Relaxed structures: Fm-3m HoAs(100) on P63/mmc SrIn2P2(0001)

5 cells of HoAs(100) on 6 of SrIn2P2(0001), with [011] along [11-20]; the film is strained by +4.8% and +0.8% in the plane and −0.6% along its normal. The learned potential PET-MAD placed the film on the substrate, for up to three pairs of terminations. DFT then relaxed up to 6 Å on each side of the interface, with the rest of the substrate held and the rest of the film rigid, and the same atoms of each slab alone.

The interface (20 As, 20 Ho, 36 In, 36 P and 18 Sr atoms), relaxed in r2SCAN+rVV10:
130
Lattice="4.1076 0 0 0 21.3436 0 0 0 50.4" pbc="T T F"
In 2.053 1.188 7.378
In 0 4.745 7.378
In 2.053 8.302 7.378
In 0 11.859 7.378
In 2.053 15.417 7.378
In 0 18.974 7.378
P 0 2.374 8.59
P 2.054 5.932 8.59
P 0 9.489 8.59
P 2.054 13.046 8.59
P 0 16.604 8.59
P 2.054 20.161 8.59
Sr 0 0.002 10.517
Sr 2.054 3.559 10.517
Sr 0 7.116 10.517
Sr 2.054 10.674 10.517
Sr 0 14.231 10.517
Sr 2.054 17.788 10.517
P 2.054 1.186 12.5
P 0 4.743 12.5
P 2.054 8.3 12.5
P 0 11.858 12.5
P 2.054 15.415 12.5
P 0 18.972 12.5
In 0 2.372 13.635
In 2.054 5.929 13.635
In 0 9.486 13.635
In 2.054 13.043 13.635
In 0 16.601 13.635
In 2.054 20.158 13.635
In 0 2.372 16.414
In 2.054 5.929 16.414
In 0 9.486 16.414
In 2.054 13.043 16.414
In 0 16.601 16.414
In 2.054 20.158 16.414
P 2.054 1.186 17.548
P 0 4.743 17.548
P 2.054 8.3 17.548
P 0 11.858 17.548
P 2.054 15.415 17.548
P 0 18.972 17.548
Sr 0 0 19.494
Sr 2.054 3.557 19.494
Sr 0 7.114 19.494
Sr 2.054 10.672 19.494
Sr 0 14.229 19.494
Sr 2.054 17.786 19.494
P 0 2.372 21.44
P 2.054 5.929 21.44
P 0 9.486 21.44
P 2.054 13.043 21.44
P 0 16.601 21.44
P 2.054 20.158 21.44
In 2.054 1.186 22.575
In 0 4.743 22.575
In 2.054 8.3 22.575
In 0 11.858 22.575
In 2.054 15.415 22.575
In 0 18.972 22.575
In 2.054 1.186 25.354
In 0 4.743 25.354
In 2.054 8.3 25.354
In 0 11.858 25.354
In 2.054 15.415 25.354
In 0 18.972 25.354
P 0 2.372 26.488
P 2.054 5.929 26.488
P 0 9.486 26.488
P 2.054 13.043 26.488
P 0 16.601 26.488
P 2.054 20.158 26.488
Sr 0 7.134 28.381
Sr 0 14.223 28.399
Sr 2.054 17.767 28.419
Sr 0 21.34 28.399
Sr 2.054 10.715 28.454
Sr 2.054 3.572 28.55
P 2.054 8.318 30.172
P 2.053 15.395 30.229
P 2.054 1.171 30.445
P 0 11.905 30.421
P 4.107 18.974 30.364
P 4.106 4.755 30.848
In 0 9.492 31.483
In 0 16.455 31.503
In 2.053 20.071 31.471
In 2.053 6.219 31.588
In 2.053 13.102 31.567
In 0 2.255 31.719
As 2.051 19.666 34.145
As 2.051 6.797 34.199
As 2.051 2.551 34.259
Ho 4.105 4.645 34.279
As 2.051 11.088 34.3
As 2.051 15.349 34.325
Ho 4.104 0.456 34.42
Ho 4.104 13.217 34.361
Ho 4.105 17.395 34.396
Ho 4.104 9.05 34.45
As 4.105 4.682 37.124
As 4.104 0.413 37.165
Ho 2.051 2.573 37.152
Ho 2.051 6.8 37.157
As 4.105 8.914 37.205
Ho 2.051 11.117 37.158
As 4.105 13.216 37.176
Ho 2.051 15.331 37.153
As 4.105 17.509 37.179
Ho 2.051 19.601 37.166
Ho 4.107 0.413 40.027
As 2.049 2.546 39.996
Ho 4.107 4.681 40.027
As 2.049 6.815 39.996
Ho 4.107 8.95 40.027
As 2.049 11.084 39.996
Ho 4.107 13.219 40.027
As 2.049 15.352 39.996
Ho 4.107 17.488 40.027
As 2.049 19.621 39.996
Ho 2.049 2.548 42.804
Ho 2.049 6.817 42.804
Ho 2.049 11.086 42.804
Ho 2.049 15.354 42.804
Ho 2.049 19.623 42.804
As 4.105 0.412 42.942
As 4.105 4.681 42.942
As 4.105 8.95 42.942
As 4.105 13.219 42.942
As 4.105 17.487 42.942

The strained slab of Fm-3m HoAs(100) alone (20 As and 20 Ho atoms), relaxed in r2SCAN+rVV10:
40
Lattice="4.1076 0 0 0 21.3436 0 0 0 22.4" pbc="T T F"
As 2.051 2.555 6.869
As 2.051 6.824 6.869
As 2.051 11.093 6.869
As 2.051 15.361 6.869
As 2.051 19.63 6.869
Ho 4.105 0.421 7.03
Ho 4.105 4.69 7.03
Ho 4.105 8.959 7.03
Ho 4.105 13.227 7.03
Ho 4.105 17.496 7.03
As 4.106 0.42 9.806
Ho 2.052 2.554 9.761
As 4.106 4.689 9.806
Ho 2.052 6.823 9.761
As 4.106 8.957 9.806
Ho 2.052 11.092 9.761
As 4.106 13.226 9.806
Ho 2.052 15.36 9.761
As 4.106 17.495 9.806
Ho 2.052 19.629 9.761
As 2.051 2.552 12.629
As 2.051 6.821 12.629
As 2.051 11.09 12.629
As 2.051 15.358 12.629
As 2.051 19.627 12.629
Ho 0.001 0.419 12.66
Ho 0.001 4.687 12.66
Ho 0.001 8.956 12.66
Ho 0.001 13.225 12.66
Ho 0.001 17.494 12.66
Ho 2.051 2.554 15.437
Ho 2.051 6.823 15.437
Ho 2.051 11.092 15.437
Ho 2.051 15.36 15.437
Ho 2.051 19.629 15.437
As 0 0.418 15.575
As 0 4.687 15.575
As 0 8.956 15.575
As 0 13.225 15.575
As 0 17.493 15.575
